Relaxed structures from a DFT study of the coincidence interface of Cu(111) with N-terminated wurtzite AlN(000-1)

They can include metastable forms and reference structures, such as a clean host or a free molecule. Learned potentials proposed many of the starting structures, and made any amorphous part.

A slab (Al36Cu51N36), relaxed in r2SCAN with the first 18 atoms held:
123
Lattice="8.849 2.1896 0 -6.3207 6.5687 0 0 0 28.5712" pbc="T T F"
N -0.434 1.701 21.983
N 2.516 2.431 21.983
N 5.466 3.16 21.983
N -2.54 3.89 21.983
N 0.409 4.62 21.983
N 3.359 5.35 21.983
N -4.647 6.08 21.983
N -1.698 6.81 21.983
N 1.252 7.539 21.983
Al 2.938 0.728 22.573
Al 5.887 1.457 22.573
Al 8.837 2.187 22.573
Al 0.831 2.917 22.573
Al 3.78 3.647 22.573
Al 6.73 4.377 22.573
Al -1.276 5.107 22.573
Al 1.673 5.836 22.573
Al 4.623 6.566 22.573
Cu -1.696 2.429 6.422
Cu 0.828 2.43 6.422
Cu 3.358 2.431 6.415
Cu 5.89 2.431 6.416
Cu 8.416 2.433 6.422
Cu -2.962 4.619 6.415
Cu -0.435 4.617 6.416
Cu 2.093 4.618 6.422
Cu 4.625 4.619 6.422
Cu -4.228 6.812 6.416
Cu -1.698 6.81 6.396
Cu 0.832 6.81 6.415
Cu 3.359 6.812 6.422
Cu 4.634 1.699 8.442
Cu -2.965 6.09 8.442
Cu -0.441 6.071 8.442
Cu -0.434 1.701 8.487
Cu 2.09 1.708 8.458
Cu -1.701 3.883 8.458
Cu 0.826 3.879 8.465
Cu 3.366 3.888 8.461
Cu 5.899 3.891 8.465
Cu -5.497 6.09 8.465
Cu 2.089 6.075 8.461
Cu 4.622 6.087 8.461
Cu 0.839 8.27 8.458
Cu 3.398 1.006 10.497
Cu 4.673 3.139 10.513
Cu -2.974 3.159 10.535
Cu 2.1 3.171 10.535
Cu 0.787 5.317 10.513
Cu 3.359 5.35 10.511
Cu -4.232 5.404 10.513
Cu -1.748 5.367 10.497
Cu -0.423 7.488 10.497
Cu 2.102 7.53 10.535
Cu 0.849 1.004 10.569
Cu 7.171 3.128 10.569
Cu -0.471 3.16 10.569
Cu 5.905 2.193 12.541
Cu 3.401 2.503 12.541
Cu -3.046 4.62 12.541
Cu -0.648 4.723 12.541
Cu 0.873 6.737 12.541
Cu -4.03 6.944 12.541
Cu -1.787 2.336 12.591
Cu 8.542 2.4 12.591
Cu 0.794 2.555 12.591
Cu 4.594 4.545 12.558
Cu 2.045 4.683 12.558
Cu 3.438 6.821 12.558
N 2.918 0.73 14.427
N 5.899 1.473 14.427
N 3.784 3.641 14.425
N -1.269 5.088 14.427
N 1.666 5.836 14.425
N 4.626 6.573 14.425
N 8.829 2.188 14.545
N 0.834 2.91 14.545
N 6.734 4.383 14.545
Al -1.698 6.81 14.905
Al 2.517 2.422 15.04
Al 5.47 3.159 15.033
Al -2.534 3.895 15.04
Al 0.406 4.617 15.033
Al 3.359 5.35 15.008
Al -4.648 6.084 15.033
Al 1.245 7.543 15.04
Al -0.434 1.701 15.068
N 3.359 5.35 16.942
N -1.698 6.81 16.905
N -0.434 1.701 17
N 2.526 2.43 16.967
N 5.462 3.16 16.965
N -2.545 3.899 16.967
N 0.411 4.624 16.965
N -4.645 6.077 16.965
N 1.247 7.531 16.967
Al 0.835 2.918 17.53
Al 3.782 3.649 17.535
Al 6.727 4.38 17.53
Al -1.278 5.12 17.516
Al 1.674 5.834 17.535
Al 4.621 6.567 17.535
Al -3.371 7.291 17.516
Al -0.445 8.018 17.516
Al 2.515 8.752 17.53
N 5.884 1.455 19.457
N 0.834 2.919 19.467
N 3.78 3.65 19.465
N 6.727 4.378 19.467
N -1.277 5.11 19.457
N 1.676 5.835 19.465
N 4.621 6.565 19.465
N -3.38 7.295 19.457
N 2.516 8.752 19.467
Al -0.434 1.701 20.027
Al 2.518 2.429 20.032
Al 5.466 3.159 20.032
Al -2.54 3.892 20.032
Al 0.408 4.62 20.032
Al 3.359 5.35 20.04
Al -4.646 6.081 20.032
Al -1.698 6.81 20.036
Al 1.25 7.539 20.032

A slab (Al36Cu52N36), relaxed in r2SCAN with the first 18 atoms held:
124
Lattice="8.849 2.1896 0 -6.3207 6.5687 0 0 0 28.5712" pbc="T T F"
N -0.431 1.701 21.983
N 2.519 2.431 21.983
N 5.469 3.161 21.983
N -2.538 3.891 21.983
N 0.412 4.621 21.983
N 3.362 5.351 21.983
N -4.645 6.081 21.983
N -1.695 6.81 21.983
N 1.255 7.54 21.983
Al 2.94 0.728 22.573
Al 5.89 1.458 22.573
Al 8.84 2.188 22.573
Al 0.833 2.918 22.573
Al 3.783 3.648 22.573
Al 6.733 4.378 22.573
Al -1.273 5.107 22.573
Al 1.676 5.837 22.573
Al 4.626 6.567 22.573
Cu -1.663 6.8 6.332
Cu -1.663 2.414 6.372
Cu 0.86 2.423 6.372
Cu 3.391 2.425 6.36
Cu 5.927 2.42 6.356
Cu 8.455 2.424 6.372
Cu -2.93 4.606 6.358
Cu -0.402 4.605 6.355
Cu 2.128 4.61 6.386
Cu 4.658 4.608 6.386
Cu -4.194 6.805 6.355
Cu 0.871 6.799 6.358
Cu 3.395 6.801 6.385
Cu -0.399 1.691 8.433
Cu 2.119 1.703 8.399
Cu 4.666 1.692 8.374
Cu -1.669 3.866 8.397
Cu 0.853 3.873 8.418
Cu 3.397 3.877 8.425
Cu 5.933 3.874 8.419
Cu -5.456 6.084 8.418
Cu -2.933 6.078 8.371
Cu -0.402 6.063 8.371
Cu 2.125 6.069 8.424
Cu 4.658 6.075 8.423
Cu 0.881 8.263 8.399
Cu 3.392 1.006 10.407
Cu -1.7 5.319 10.402
Cu -0.357 7.51 10.407
Cu 0.87 0.997 10.527
Cu -2.942 3.136 10.493
Cu -0.436 3.138 10.523
Cu 4.705 3.133 10.47
Cu 7.212 3.127 10.527
Cu 2.119 3.168 10.495
Cu 0.825 5.307 10.467
Cu 3.392 5.342 10.483
Cu -4.2 5.393 10.467
Cu 2.151 7.528 10.497
Cu -1.66 6.8 12.322
Cu 5.986 2.24 12.53
Cu 3.439 2.497 12.492
Cu 4.623 4.547 12.531
Cu -3.009 4.624 12.482
Cu -0.589 4.642 12.523
Cu 2.084 4.668 12.529
Cu 0.91 6.718 12.49
Cu 3.475 6.81 12.534
Cu -4.07 6.952 12.528
Cu -1.763 2.333 12.568
Cu 8.568 2.388 12.57
Cu 0.822 2.545 12.569
N 3.789 3.641 14.415
N -1.259 5.102 14.446
N 1.672 5.835 14.416
N 4.629 6.571 14.417
N 5.889 1.47 14.455
N -2.108 2.195 14.53
N 8.832 2.188 14.535
N 0.84 2.907 14.532
N -3.388 7.286 14.456
Al 2.526 2.423 15.03
Al 5.471 3.166 15.032
Al -2.532 3.897 15.028
Al 0.42 4.616 15.031
Al 3.363 5.349 14.997
Al -4.649 6.076 15.033
Al -1.693 6.808 15.005
Al 1.249 7.539 15.03
Al -0.428 1.7 15.061
N 3.363 5.349 16.937
N -1.693 6.809 16.946
N -0.43 1.701 16.995
N 2.531 2.43 16.964
N 5.466 3.162 16.966
N -2.541 3.899 16.962
N 0.416 4.623 16.965
N -4.642 6.075 16.967
N 1.25 7.531 16.964
Al 5.887 1.456 17.528
Al 0.84 2.917 17.529
Al 3.785 3.65 17.534
Al 6.731 4.382 17.53
Al -1.271 5.11 17.529
Al 1.68 5.834 17.533
Al 4.624 6.564 17.533
Al -3.376 7.292 17.528
Al 2.517 8.751 17.53
N 5.889 1.457 19.463
N 0.837 2.919 19.466
N 3.783 3.65 19.465
N 6.731 4.379 19.466
N -1.272 5.108 19.463
N 1.68 5.836 19.465
N 4.624 6.564 19.464
N -3.379 7.295 19.463
N 2.519 8.753 19.466
Al -0.43 1.701 20.028
Al 2.521 2.43 20.035
Al 5.469 3.161 20.034
Al -2.537 3.891 20.035
Al 0.413 4.62 20.034
Al 3.362 5.35 20.041
Al -4.645 6.08 20.034
Al -1.694 6.81 20.036
Al 1.255 7.539 20.034

A periodic cell (Al36Cu87N36), relaxed in r2SCAN with the first 31 atoms held:
159
Lattice="8.849 2.1896 0 -6.3207 6.5687 0 0 0 24.7168" pbc="T T T"
Cu 6.315 3.137 1.202
Cu -1.248 3.17 1.162
Cu 0.018 5.348 1.202
Cu 5.062 5.321 1.162
Cu -5.07 5.357 1.202
Cu -2.551 5.351 1.162
Cu 1.264 7.534 1.184
Cu -0.003 0.986 1.256
Cu 2.514 0.972 1.318
Cu 3.793 3.138 1.318
Cu 1.277 3.163 1.318
Cu 2.547 5.336 1.256
Cu -1.281 7.521 1.256
N 7.165 2.669 22.944
N -0.85 3.389 22.939
N 5.052 4.868 22.939
N -2.939 5.586 22.939
N -0.002 6.318 22.944
N 2.95 7.045 22.944
N 1.268 1.198 22.953
N 4.22 1.947 22.953
N 2.095 4.129 22.953
Al 0.83 2.899 23.572
Al 3.787 3.658 23.572
Al -4.21 4.382 23.581
Al 6.729 4.369 23.581
Al -1.257 5.091 23.581
Al 1.677 5.838 23.596
Al -3.354 7.286 23.572
Al -0.411 8.024 23.596
Al 2.526 8.739 23.596
Cu -0.007 2.43 3.328
Cu 5.071 2.417 3.341
Cu 7.585 2.417 3.32
Cu -3.8 4.608 3.276
Cu -1.266 4.623 3.276
Cu 1.263 4.63 3.341
Cu 3.8 4.617 3.328
Cu 6.329 4.611 3.276
Cu -5.071 6.795 3.341
Cu -2.53 6.795 3.328
Cu 0.006 6.807 3.32
Cu 2.522 6.807 3.32
Cu 2.528 2.425 3.369
Cu -2.529 3.884 5.348
Cu -1.271 1.694 5.375
Cu 1.258 1.691 5.39
Cu 3.798 1.691 5.39
Cu 6.323 1.693 5.39
Cu -0.009 3.885 5.377
Cu 2.528 3.891 5.39
Cu 5.061 3.891 5.377
Cu -3.789 6.067 5.377
Cu -1.261 6.068 5.375
Cu 1.264 6.077 5.39
Cu 3.795 6.08 5.375
Cu 2.525 8.262 5.39
Cu -0.002 0.969 7.448
Cu 2.525 0.964 7.443
Cu -1.269 3.157 7.446
Cu 1.265 3.157 7.443
Cu 3.794 3.152 7.443
Cu 6.319 3.155 7.448
Cu -5.056 5.345 7.448
Cu -2.528 5.339 7.446
Cu 0 5.343 7.448
Cu 2.532 5.344 7.448
Cu 5.06 5.346 7.446
Cu -1.267 7.53 7.448
Cu 1.264 7.534 7.447
Cu 0.018 2.437 9.506
Cu 2.528 2.425 9.521
Cu 5.057 2.431 9.511
Cu 7.602 2.426 9.502
Cu -3.802 4.601 9.517
Cu -1.271 4.628 9.517
Cu 1.258 4.612 9.511
Cu 3.794 4.592 9.506
Cu 6.336 4.612 9.517
Cu -5.052 6.8 9.511
Cu -2.549 6.814 9.506
Cu -0.01 6.818 9.502
Cu 2.521 6.788 9.502
Cu 1.29 1.646 11.606
Cu -1.186 1.676 11.564
Cu 3.821 1.741 11.606
Cu 6.37 1.747 11.557
Cu -2.529 3.884 11.595
Cu -0.042 3.912 11.594
Cu 2.473 3.886 11.606
Cu 5.101 3.907 11.594
Cu -3.796 6.024 11.594
Cu 3.737 6.015 11.564
Cu 1.193 6.091 11.557
Cu -1.288 6.151 11.564
Cu 2.549 8.194 11.557
Cu 0.009 0.691 13.587
Cu 2.69 0.853 13.59
Cu 1.086 3.07 13.59
Cu 3.808 3.35 13.59
Cu -3.96 4.448 13.562
Cu 6.547 4.553 13.562
Cu -1.325 4.841 13.562
Cu 2.287 5.473 13.587
Cu -1.032 7.678 13.587
N -0.009 0.03 15.404
N 1.723 5.819 15.404
N -0.45 7.993 15.404
N 0.85 2.919 15.49
N 3.795 3.63 15.49
N -4.205 4.383 15.452
N 6.727 4.373 15.452
N -1.259 5.087 15.452
N -3.382 7.293 15.49
Al 7.135 2.65 15.949
Al 0.029 6.302 15.949
Al 2.948 7.08 15.949
Al 1.255 1.213 16.045
Al 4.214 1.928 16.045
Al -0.844 3.384 16.015
Al 2.115 4.133 16.045
Al 5.045 4.865 16.015
Al -2.938 5.593 16.015
N 7.152 2.661 17.896
N -0.844 3.39 17.935
N 5.05 4.861 17.935
N -2.943 5.59 17.935
N 0.011 6.311 17.896
N 2.949 7.06 17.896
N 1.261 1.209 17.954
N 4.214 1.935 17.954
N 2.109 4.129 17.954
Al 0.841 2.914 18.531
Al 3.795 3.641 18.531
Al 6.737 4.362 18.506
Al -1.254 5.101 18.506
Al 1.692 5.842 18.507
Al 4.63 6.569 18.506
Al -3.373 7.288 18.531
Al -0.415 8.009 18.507
Al 2.515 8.75 18.507
N 0.843 2.91 20.447
N 3.791 3.641 20.447
N 6.738 4.366 20.428
N -1.258 5.1 20.428
N 1.688 5.835 20.43
N 4.633 6.566 20.428
N -3.371 7.291 20.447
N -0.42 8.015 20.43
N 2.523 8.751 20.43
Al 1.261 1.204 21.029
Al 4.219 1.938 21.029
Al 7.16 2.666 21.024
Al -0.848 3.394 21.017
Al 2.104 4.132 21.029
Al 5.055 4.864 21.017
Al -2.944 5.585 21.017
Al 0.003 6.315 21.024
Al 2.949 7.051 21.024

A periodic cell (Al36Cu87N36), relaxed in r2SCAN with the first 31 atoms held:
159
Lattice="8.849 2.1896 0 -6.3207 6.5687 0 0 0 24.7168" pbc="T T T"
Cu 6.315 3.136 1.202
Cu -1.247 3.169 1.162
Cu -2.551 5.35 1.162
Cu 0.018 5.347 1.202
Cu 5.062 5.321 1.162
Cu -5.069 5.356 1.202
Cu 1.264 7.533 1.184
Cu -0.003 0.985 1.256
Cu 2.514 0.971 1.318
Cu 3.793 3.137 1.318
Cu 1.278 3.162 1.318
Cu 2.548 5.335 1.256
Cu -1.281 7.52 1.256
N 7.165 2.668 22.944
N -0.849 3.388 22.939
N 5.052 4.867 22.939
N -2.939 5.585 22.939
N -0.002 6.317 22.944
N 2.95 7.044 22.944
N 1.268 1.197 22.953
N 4.221 1.946 22.953
N 2.096 4.128 22.953
Al 0.83 2.898 23.572
Al 3.788 3.657 23.572
Al -4.21 4.382 23.581
Al 6.73 4.368 23.581
Al -1.256 5.09 23.581
Al 1.677 5.837 23.596
Al -3.354 7.285 23.572
Al -0.411 8.023 23.596
Al 2.526 8.738 23.596
Cu -0.034 2.429 3.328
Cu 5.042 2.416 3.345
Cu 7.556 2.416 3.32
Cu -3.828 4.608 3.277
Cu -1.295 4.623 3.275
Cu 1.235 4.631 3.338
Cu 3.772 4.617 3.33
Cu 6.301 4.611 3.275
Cu -5.099 6.794 3.343
Cu -2.558 6.795 3.331
Cu -0.024 6.807 3.322
Cu 2.493 6.807 3.32
Cu 2.501 2.424 3.369
Cu -1.324 1.695 5.373
Cu 1.207 1.69 5.393
Cu 3.743 1.691 5.395
Cu 6.27 1.691 5.393
Cu -2.581 3.886 5.351
Cu -0.062 3.886 5.372
Cu 2.474 3.892 5.388
Cu 5.008 3.891 5.375
Cu -3.842 6.067 5.382
Cu -1.316 6.067 5.378
Cu 1.209 6.078 5.389
Cu 3.742 6.081 5.376
Cu 2.471 8.261 5.393
Cu -0.08 0.968 7.448
Cu -1.343 3.16 7.443
Cu 1.183 3.161 7.439
Cu 3.713 3.156 7.439
Cu 6.242 3.155 7.444
Cu -0.079 5.346 7.449
Cu 2.453 5.349 7.445
Cu 4.984 5.347 7.444
Cu -1.348 7.53 7.448
Cu 2.445 0.961 7.459
Cu -5.133 5.345 7.454
Cu -2.607 5.342 7.457
Cu 1.185 7.532 7.456
Cu -0.08 2.431 9.507
Cu 2.414 2.431 9.505
Cu 4.945 2.441 9.497
Cu 7.497 2.423 9.502
Cu -3.897 4.6 9.521
Cu -1.363 4.631 9.522
Cu 1.159 4.622 9.51
Cu 3.691 4.605 9.497
Cu 6.246 4.617 9.51
Cu -5.172 6.787 9.535
Cu -2.647 6.818 9.527
Cu -0.122 6.818 9.508
Cu 2.42 6.79 9.516
Cu 6.163 1.763 11.53
Cu 1.173 1.634 11.611
Cu -1.302 1.658 11.562
Cu 3.674 1.77 11.583
Cu -2.612 3.888 11.602
Cu -0.133 3.886 11.581
Cu 2.368 3.909 11.589
Cu 4.991 3.937 11.568
Cu -3.923 6.025 11.592
Cu 3.642 6.031 11.57
Cu -1.421 6.148 11.602
Cu 1.045 6.099 11.581
Cu 2.367 8.168 11.631
Cu -0.09 0.713 13.623
Cu 2.629 0.845 13.567
Cu 1.049 3.073 13.582
Cu 3.719 3.439 13.558
Cu -3.984 4.454 13.56
Cu 6.472 4.52 13.573
Cu -1.306 4.764 13.568
Cu 2.208 5.548 13.577
Cu 0.546 7.587 13.65
N 0.022 0.032 15.439
N 1.739 5.827 15.427
N -3.346 7.289 15.445
N -0.341 7.981 15.38
N -2.097 2.178 15.462
N 0.872 2.917 15.486
N 3.829 3.621 15.455
N -4.189 4.378 15.454
N -1.236 5.077 15.452
Al 4.289 1.903 15.945
Al 1.304 1.216 16.04
Al 7.175 2.663 16.008
Al -0.822 3.381 16.022
Al 2.149 4.121 16.03
Al 5.068 4.86 16.012
Al -2.915 5.591 15.996
Al 0.036 6.285 15.99
Al 2.976 7.081 15.975
N 1.291 1.209 17.948
N 4.251 1.927 17.897
N 7.18 2.665 17.929
N -0.823 3.387 17.94
N 2.133 4.125 17.94
N 5.07 4.859 17.931
N -2.924 5.587 17.923
N 0.028 6.303 17.916
N 2.968 7.057 17.909
Al -2.095 2.177 18.518
Al 0.864 2.911 18.528
Al 3.82 3.625 18.51
Al -4.198 4.377 18.506
Al -1.242 5.095 18.512
Al 1.714 5.833 18.514
Al -6.303 6.562 18.518
Al -3.338 7.291 18.511
Al -0.396 8.007 18.509
N 0.855 2.909 20.445
N 3.804 3.635 20.434
N -4.204 4.375 20.427
N 6.748 4.367 20.434
N -1.249 5.097 20.431
N 1.701 5.831 20.433
N -6.31 6.56 20.436
N -3.353 7.291 20.435
N -0.409 8.014 20.43
Al 1.278 1.203 21.028
Al 4.231 1.936 21.03
Al 7.172 2.665 21.024
Al -0.836 3.392 21.02
Al 2.118 4.128 21.028
Al 5.063 4.86 21.017
Al -2.934 5.585 21.017
Al 0.013 6.313 21.024
Al 2.961 7.048 21.026

A periodic cell (Al36Cu87N36), relaxed in r2SCAN with the first 31 atoms held:
159
Lattice="8.849 2.1896 0 -6.3207 6.5687 0 0 0 24.7168" pbc="T T T"
Cu 6.315 3.136 1.202
Cu -1.247 3.169 1.162
Cu -2.551 5.35 1.162
Cu 0.018 5.347 1.202
Cu 5.062 5.321 1.162
Cu -5.069 5.356 1.202
Cu 1.264 7.533 1.184
Cu -0.003 0.985 1.256
Cu 2.514 0.971 1.318
Cu 3.793 3.137 1.318
Cu 1.278 3.162 1.318
Cu 2.548 5.335 1.256
Cu -1.281 7.52 1.256
N 7.165 2.668 22.944
N -0.849 3.388 22.939
N 5.052 4.867 22.939
N -2.939 5.585 22.939
N -0.002 6.317 22.944
N 2.95 7.044 22.944
N 1.268 1.197 22.953
N 4.221 1.946 22.953
N 2.096 4.128 22.953
Al 0.83 2.898 23.572
Al 3.788 3.657 23.572
Al -4.21 4.382 23.581
Al 6.73 4.368 23.581
Al -1.256 5.09 23.581
Al 1.677 5.837 23.596
Al -3.354 7.285 23.572
Al -0.411 8.023 23.596
Al 2.526 8.738 23.596
Cu -0.006 2.418 3.333
Cu 5.07 2.402 3.345
Cu 7.584 2.404 3.323
Cu -3.8 4.595 3.279
Cu -1.266 4.611 3.282
Cu 1.263 4.618 3.346
Cu 3.8 4.605 3.331
Cu 6.33 4.598 3.278
Cu -5.07 6.782 3.346
Cu -2.529 6.781 3.334
Cu 0.005 6.792 3.327
Cu 2.521 6.794 3.324
Cu 2.529 2.411 3.373
Cu -1.268 1.672 5.379
Cu 1.26 1.666 5.399
Cu 3.799 1.665 5.401
Cu 6.321 1.668 5.399
Cu -2.528 3.862 5.353
Cu -0.007 3.863 5.384
Cu 2.529 3.867 5.396
Cu 5.061 3.868 5.376
Cu -3.791 6.04 5.383
Cu -1.262 6.045 5.389
Cu 1.263 6.053 5.401
Cu 3.793 6.055 5.38
Cu 2.521 8.238 5.396
Cu -1.266 3.125 7.449
Cu 1.267 3.126 7.45
Cu 3.8 3.119 7.447
Cu 6.321 3.123 7.449
Cu 5.06 5.312 7.444
Cu -0.001 0.931 7.458
Cu 2.525 0.922 7.455
Cu -5.065 5.308 7.456
Cu -2.53 5.306 7.46
Cu -0.003 5.31 7.467
Cu 2.529 5.31 7.46
Cu -1.264 7.495 7.47
Cu 1.258 7.497 7.464
Cu 0.02 2.39 9.503
Cu 2.537 2.376 9.506
Cu 5.072 2.382 9.527
Cu 7.6 2.372 9.518
Cu -3.807 4.567 9.513
Cu -1.274 4.599 9.541
Cu 1.243 4.576 9.536
Cu 3.795 4.552 9.504
Cu 6.335 4.572 9.51
Cu -5.053 6.747 9.539
Cu 2.504 6.744 9.529
Cu -2.523 6.761 9.534
Cu -0.027 6.759 9.553
Cu -1.195 1.629 11.545
Cu 1.305 1.605 11.592
Cu 3.827 1.667 11.575
Cu 6.361 1.673 11.587
Cu -2.543 3.836 11.561
Cu -0.074 3.849 11.589
Cu 2.471 3.845 11.579
Cu 5.106 3.84 11.603
Cu -3.715 5.984 11.589
Cu 1.144 6.025 11.621
Cu 3.76 5.97 11.553
Cu 2.557 8.143 11.624
Cu -1.41 5.021 13.434
Cu -2.208 2.454 13.546
Cu -3.949 4.457 13.547
Cu 0.019 0.818 13.586
Cu 2.664 0.816 13.573
Cu 1.1 3.088 13.564
Cu 3.783 3.307 13.57
Cu 2.403 5.379 13.581
Cu -1.187 7.734 13.585
Cu 1.231 7.507 13.703
N -2.119 2.202 15.441
N 8.817 2.213 15.386
N -4.207 4.395 15.445
N -1.264 5.114 15.383
N 1.717 5.869 15.374
N -0.413 8 15.382
N 2.94 0.738 15.479
N 0.847 2.935 15.468
N 3.794 3.647 15.47
Al 1.252 1.228 16.025
Al 4.217 1.944 16.026
Al 7.132 2.692 15.982
Al -0.85 3.417 15.979
Al 2.112 4.15 16.021
Al 5.049 4.879 15.998
Al -2.934 5.602 15.995
Al 0.008 6.297 15.968
Al 2.97 7.09 15.983
N 1.257 1.217 17.932
N 4.22 1.944 17.931
N 7.153 2.674 17.902
N -0.845 3.409 17.91
N 2.108 4.146 17.928
N 5.051 4.871 17.921
N -2.941 5.599 17.919
N 0.009 6.32 17.893
N 2.949 7.07 17.903
Al 8.838 2.194 18.518
Al 0.838 2.926 18.515
Al 3.795 3.652 18.52
Al -4.213 4.387 18.506
Al 6.738 4.382 18.503
Al -1.258 5.109 18.51
Al 1.691 5.849 18.515
Al -3.372 7.297 18.518
Al -0.417 8.019 18.515
N 8.845 2.188 20.429
N 0.842 2.916 20.432
N 3.79 3.646 20.435
N -4.215 4.382 20.423
N 6.739 4.374 20.421
N -1.259 5.105 20.424
N 1.688 5.839 20.427
N -3.37 7.297 20.434
N -0.42 8.021 20.427
Al 1.263 1.211 21.031
Al 4.217 1.943 21.032
Al 7.16 2.673 21.029
Al -0.847 3.399 21.022
Al 2.104 4.135 21.032
Al 5.055 4.868 21.02
Al -2.945 5.591 21.021
Al 0.002 6.32 21.031
Al 2.951 7.055 21.029

A periodic cell (Al36Cu89N36), relaxed in r2SCAN with the first 31 atoms held:
161
Lattice="8.849 2.1896 0 -6.3207 6.5687 0 0 0 24.7168" pbc="T T T"
Cu 6.315 3.136 1.202
Cu -1.247 3.169 1.162
Cu -2.551 5.35 1.162
Cu 0.018 5.347 1.202
Cu 5.062 5.321 1.162
Cu -5.069 5.356 1.202
Cu 1.264 7.533 1.184
Cu -0.003 0.985 1.256
Cu 2.514 0.971 1.318
Cu 3.793 3.137 1.318
Cu 1.278 3.162 1.318
Cu 2.548 5.335 1.256
Cu -1.281 7.52 1.256
N 7.165 2.668 22.944
N -0.849 3.388 22.939
N 5.052 4.867 22.939
N -2.939 5.585 22.939
N -0.002 6.317 22.944
N 2.95 7.044 22.944
N 1.268 1.197 22.953
N 4.221 1.946 22.953
N 2.096 4.128 22.953
Al 0.83 2.898 23.572
Al 3.788 3.657 23.572
Al -4.21 4.382 23.581
Al 6.73 4.368 23.581
Al -1.256 5.09 23.581
Al 1.677 5.837 23.596
Al -3.354 7.285 23.572
Al -0.411 8.023 23.596
Al 2.526 8.738 23.596
Cu 0.035 2.404 3.328
Cu 5.111 2.39 3.334
Cu 7.625 2.391 3.314
Cu -3.759 4.583 3.271
Cu -1.225 4.596 3.272
Cu 1.305 4.604 3.341
Cu 3.841 4.592 3.324
Cu 6.37 4.585 3.269
Cu -5.031 6.769 3.338
Cu -2.49 6.768 3.321
Cu 0.047 6.781 3.314
Cu 2.563 6.781 3.318
Cu 2.568 2.399 3.366
Cu -2.453 3.835 5.337
Cu -1.195 1.645 5.365
Cu 1.335 1.643 5.387
Cu 3.875 1.644 5.382
Cu 6.4 1.645 5.381
Cu 0.068 3.836 5.372
Cu 2.605 3.843 5.387
Cu 5.136 3.841 5.363
Cu -3.714 6.018 5.365
Cu -1.185 6.02 5.362
Cu 1.34 6.03 5.384
Cu 3.87 6.031 5.366
Cu 2.599 8.214 5.384
Cu 0.109 0.897 7.438
Cu 2.642 0.89 7.433
Cu -1.156 3.086 7.431
Cu 1.377 3.088 7.437
Cu 3.91 3.082 7.433
Cu 6.434 3.083 7.433
Cu -4.947 5.274 7.432
Cu -2.416 5.268 7.425
Cu 0.111 5.272 7.438
Cu 2.642 5.276 7.439
Cu 5.169 5.274 7.426
Cu -1.148 7.455 7.434
Cu 1.376 7.461 7.444
Cu 0.155 2.346 9.487
Cu 2.677 2.329 9.491
Cu 5.214 2.322 9.485
Cu 7.751 2.328 9.494
Cu -3.657 4.517 9.483
Cu -1.126 4.536 9.499
Cu 1.402 4.525 9.506
Cu 3.934 4.507 9.489
Cu 6.471 4.518 9.48
Cu -4.905 6.71 9.492
Cu -2.384 6.715 9.492
Cu 0.15 6.716 9.507
Cu 2.675 6.702 9.503
Cu -1.051 1.586 11.532
Cu -2.374 3.744 11.534
Cu 5.262 3.76 11.538
Cu 1.446 1.561 11.561
Cu 3.988 1.616 11.566
Cu 0.126 3.789 11.578
Cu 2.662 3.758 11.574
Cu -3.578 5.935 11.56
Cu 3.969 5.896 11.557
Cu -1.08 6.015 11.583
Cu 1.432 5.967 11.583
Cu 2.765 8.105 11.58
Cu 0.238 8.189 11.568
Cu 6.59 4.441 13.508
Cu 0.14 0.754 13.562
Cu 2.802 0.804 13.571
Cu 1.291 2.964 13.57
Cu 4.009 3.207 13.556
Cu -4.622 4.997 13.586
Cu -2.155 5.059 13.558
Cu 2.658 5.226 13.62
Cu 0.21 5.252 13.631
Cu 1.528 7.402 13.646
Cu -0.954 7.632 13.586
N 5.838 1.458 15.448
N 8.772 2.209 15.4
N 3.744 3.682 15.434
N 6.684 4.407 15.418
N -1.297 5.124 15.379
N 1.637 5.858 15.394
N 4.575 6.625 15.441
N 2.899 0.754 15.509
N 0.812 2.935 15.46
Al 1.21 1.228 16.033
Al 4.162 1.974 16.036
Al 7.085 2.705 15.977
Al -0.886 3.412 15.968
Al 2.065 4.144 16.043
Al 5.008 4.912 15.971
Al -2.988 5.622 16.031
Al -0.057 6.343 16.041
Al 2.901 7.09 16.034
N 1.221 1.221 17.939
N 4.179 1.966 17.942
N 7.123 2.686 17.904
N -0.875 3.418 17.901
N 2.075 4.153 17.937
N 5.017 4.887 17.904
N -2.973 5.606 17.934
N -0.031 6.329 17.931
N 2.905 7.072 17.929
Al 2.916 0.742 18.528
Al 5.867 1.473 18.525
Al 8.801 2.205 18.532
Al 0.805 2.929 18.523
Al 3.767 3.67 18.531
Al 6.705 4.393 18.5
Al -1.293 5.108 18.531
Al 1.654 5.85 18.543
Al 4.602 6.582 18.519
N 2.932 0.733 20.437
N 5.882 1.46 20.431
N 8.825 2.192 20.435
N 0.823 2.92 20.433
N 3.773 3.656 20.438
N 6.72 4.38 20.416
N -1.278 5.107 20.432
N 1.668 5.842 20.439
N 4.615 6.576 20.426
Al 1.246 1.214 21.038
Al 4.2 1.95 21.037
Al 7.142 2.68 21.035
Al -0.864 3.4 21.03
Al 2.087 4.137 21.041
Al 5.04 4.873 21.028
Al -2.963 5.596 21.029
Al -0.017 6.326 21.039
Al 2.933 7.059 21.038
